Relaxed structures: Fm-3m CaS(100) on Cmc21 Sr2Nb2O7(010)

4 cells of CaS(100) on 3 of Sr2Nb2O7(010), with [001] along [001]; the film is strained by +4.5% and +0.5% in the plane and −0.7% along its normal. The learned potential PET-MAD placed the film on the substrate, for up to three pairs of terminations. DFT then relaxed up to 6 Å on each side of the interface, with the rest of the substrate held and the rest of the film rigid, and the same atoms of each slab alone.

The interface (28 Ca, 24 Nb, 84 O, 28 S and 24 Sr atoms), relaxed in r2SCAN+rVV10:
188
Lattice="0 5.7132 0 -11.8827 0 0 0 0 57.6" pbc="T T F"
O -11.88 1.044 6.812
O -7.919 1.044 6.812
O -3.958 1.044 6.812
O -11.88 3.892 7.19
O -7.919 3.892 7.19
O -3.958 3.892 7.19
Sr -9.9 2.408 7.501
Sr -5.94 2.408 7.501
Sr -1.979 2.408 7.501
Nb -11.878 5.456 8.084
Nb -7.917 5.456 8.084
Nb -3.956 5.456 8.084
O -9.9 5.666 8.466
O -5.94 5.666 8.466
O -1.979 5.666 8.466
O -11.881 1.749 9.493
O -7.92 1.749 9.493
O -3.959 1.749 9.493
O -11.881 4.607 10.038
O -7.92 4.607 10.038
O -3.959 4.607 10.038
Nb -11.871 2.877 10.948
Nb -7.91 2.877 10.948
Nb -3.949 2.877 10.948
Sr -9.897 0.021 11.1
Sr -5.936 0.021 11.1
Sr -1.975 0.021 11.1
O -9.901 2.993 11.183
O -5.94 2.993 11.183
O -1.979 2.993 11.183
O -7.922 1.424 12.289
O -3.961 1.424 12.289
O 0 1.424 12.289
O -7.922 4.28 12.705
O -3.961 4.28 12.705
O 0 4.28 12.705
O -9.902 0.142 13.8
O -5.941 0.142 13.8
O -1.98 0.142 13.8
Sr -9.902 2.875 13.875
Sr -5.941 2.875 13.875
Sr -1.98 2.875 13.875
Nb -7.922 0.006 14.051
Nb -3.961 0.006 14.051
Nb 0 0.006 14.051
O -7.922 1.74 14.969
O -3.961 1.74 14.969
O 0 1.74 14.969
O -7.922 4.558 15.472
O -3.961 4.558 15.472
O 0 4.558 15.472
O -9.902 2.883 16.524
O -5.941 2.883 16.524
O -1.98 2.883 16.524
Nb -7.922 2.689 16.826
Nb -3.961 2.689 16.826
Nb 0 2.689 16.826
O -7.922 1.18 17.838
O -3.961 1.18 17.838
O 0 1.18 17.838
Sr -9.902 5.352 17.995
Sr -5.941 5.352 17.995
Sr -1.98 5.352 17.995
O -7.922 3.9 18.24
O -3.961 3.9 18.24
O 0 3.9 18.24
O -9.902 1.043 20.081
O -5.941 1.043 20.081
O -1.98 1.043 20.081
Sr -7.922 2.495 20.326
Sr -3.961 2.495 20.326
Sr 0 2.495 20.326
O -9.902 4.036 20.482
O -5.941 4.036 20.482
O -1.98 4.036 20.482
Nb -9.902 5.546 21.494
Nb -5.941 5.546 21.494
Nb -1.98 5.546 21.494
O -7.922 0.026 21.796
O -3.961 0.026 21.796
O 0 0.026 21.796
O -9.902 1.701 22.849
O -5.941 1.701 22.849
O -1.98 1.701 22.849
O -9.902 4.597 23.351
O -5.941 4.597 23.351
O -1.98 4.597 23.351
Nb -9.902 2.863 24.269
Nb -5.941 2.863 24.269
Nb -1.98 2.863 24.269
Sr -7.922 0.018 24.446
Sr -3.961 0.018 24.446
Sr 0 0.018 24.446
O -7.922 2.998 24.52
O -3.961 2.998 24.52
O 0 2.998 24.52
O -9.902 1.424 25.615
O -5.941 1.424 25.615
O -1.98 1.424 25.615
O -9.902 4.28 26.031
O -5.941 4.28 26.031
O -1.98 4.28 26.031
O -7.93 0.099 27.15
O -3.953 0.099 27.15
O 0 0.24 27.083
Sr -7.925 2.895 27.201
Sr -3.958 2.896 27.201
Sr 0 2.882 27.257
Nb -9.915 0.024 27.359
Nb -5.942 0.015 27.381
Nb -1.969 0.024 27.359
O -5.942 1.789 28.233
O -9.839 1.712 28.336
O -2.044 1.713 28.336
O -10.109 4.541 28.759
O -1.775 4.543 28.761
O -5.941 4.577 28.807
O -0.001 2.374 29.854
O -7.939 3.032 29.875
O -3.945 3.033 29.876
Nb -5.943 2.672 30.145
Nb -9.908 2.682 30.226
Nb -1.977 2.682 30.227
Sr -0.001 5.702 30.678
O -5.942 1.023 30.82
Sr -7.9 5.218 31.192
Sr -3.986 5.216 31.19
O -9.63 1.248 31.33
O -2.256 1.246 31.326
O -10.292 4.019 31.393
O -1.589 4.016 31.399
O -5.943 3.798 31.643
S -0.01 1.103 33.816
Ca -0.016 3.953 33.762
S -5.95 1.037 33.899
Ca -9.021 1.284 33.962
Ca -2.882 1.283 33.965
Ca -5.95 3.876 34.018
S -8.81 4.116 33.962
S -3.089 4.115 33.962
S -0.011 4.005 36.643
Ca -5.952 1.124 36.71
Ca -0.01 1.149 36.697
S -8.947 1.195 36.726
S -2.957 1.195 36.726
Ca -8.918 4.052 36.734
Ca -2.986 4.051 36.736
S -5.951 3.984 36.784
Ca -8.923 1.167 39.537
S -5.952 1.167 39.537
Ca -2.981 1.167 39.537
S -0.01 1.167 39.537
S -8.923 4.024 39.537
Ca -5.952 4.024 39.537
S -2.981 4.024 39.537
Ca -0.01 4.024 39.537
S -8.923 1.167 42.359
Ca -5.952 1.167 42.359
S -2.981 1.167 42.359
Ca -0.01 1.167 42.359
Ca -8.923 4.024 42.359
S -5.952 4.024 42.359
Ca -2.981 4.024 42.359
S -0.01 4.024 42.359
Ca -8.923 1.167 45.182
S -5.952 1.167 45.182
Ca -2.981 1.167 45.182
S -0.01 1.167 45.182
S -8.923 4.024 45.182
Ca -5.952 4.024 45.182
S -2.981 4.024 45.182
Ca -0.01 4.024 45.182
S -8.923 1.168 47.984
Ca -5.946 1.167 48.019
S -2.982 1.168 47.984
Ca -0.004 1.167 48.019
Ca -8.916 4.024 48.019
S -5.953 4.024 47.984
Ca -2.975 4.024 48.019
S -0.011 4.024 47.984
Ca -8.918 1.166 50.749
Ca -2.977 1.166 50.749
Ca -5.948 4.023 50.749
Ca -0.006 4.023 50.749
S -5.949 1.168 50.834
S -0.007 1.168 50.834
S -8.919 4.024 50.834
S -2.978 4.024 50.834

The strained slab of Fm-3m CaS(100) alone (28 Ca and 28 S atoms), relaxed in r2SCAN+rVV10:
56
Lattice="0 5.7132 0 -11.8827 0 0 0 0 30.24" pbc="T T F"
S -5.953 1.183 6.646
S -0.01 1.184 6.644
S -8.925 4.039 6.645
S -2.983 4.041 6.645
Ca -8.926 1.181 6.73
Ca -2.983 1.183 6.732
Ca -5.955 4.037 6.73
Ca -0.012 4.039 6.731
S -8.926 1.184 9.492
Ca -5.954 1.182 9.462
S -2.985 1.184 9.492
Ca -0.012 1.182 9.463
Ca -8.925 4.039 9.462
S -5.956 4.041 9.492
Ca -2.984 4.04 9.462
S -0.015 4.04 9.493
Ca -8.927 1.184 12.298
S -5.956 1.184 12.298
Ca -2.985 1.184 12.298
S -0.015 1.184 12.298
S -8.927 4.04 12.298
Ca -5.956 4.04 12.298
S -2.985 4.04 12.298
Ca -0.015 4.04 12.298
S -8.927 1.184 15.121
Ca -5.956 1.184 15.121
S -2.985 1.184 15.121
Ca -0.015 1.184 15.121
Ca -8.927 4.04 15.121
S -5.956 4.04 15.121
Ca -2.985 4.04 15.121
S -0.015 4.04 15.121
Ca -8.927 1.184 17.943
S -5.956 1.184 17.943
Ca -2.985 1.184 17.943
S -0.015 1.184 17.943
S -8.927 4.04 17.943
Ca -5.956 4.04 17.943
S -2.985 4.04 17.943
Ca -0.015 4.04 17.943
S -8.928 1.184 20.746
S -2.986 1.184 20.746
S -5.957 4.041 20.746
S -0.015 4.041 20.746
Ca -5.95 1.184 20.78
Ca -0.008 1.184 20.78
Ca -8.92 4.041 20.78
Ca -2.979 4.041 20.78
Ca -8.922 1.183 23.511
Ca -2.981 1.183 23.511
Ca -5.952 4.039 23.511
Ca -0.01 4.039 23.511
S -5.953 1.184 23.596
S -0.012 1.184 23.596
S -8.924 4.041 23.596
S -2.982 4.041 23.596
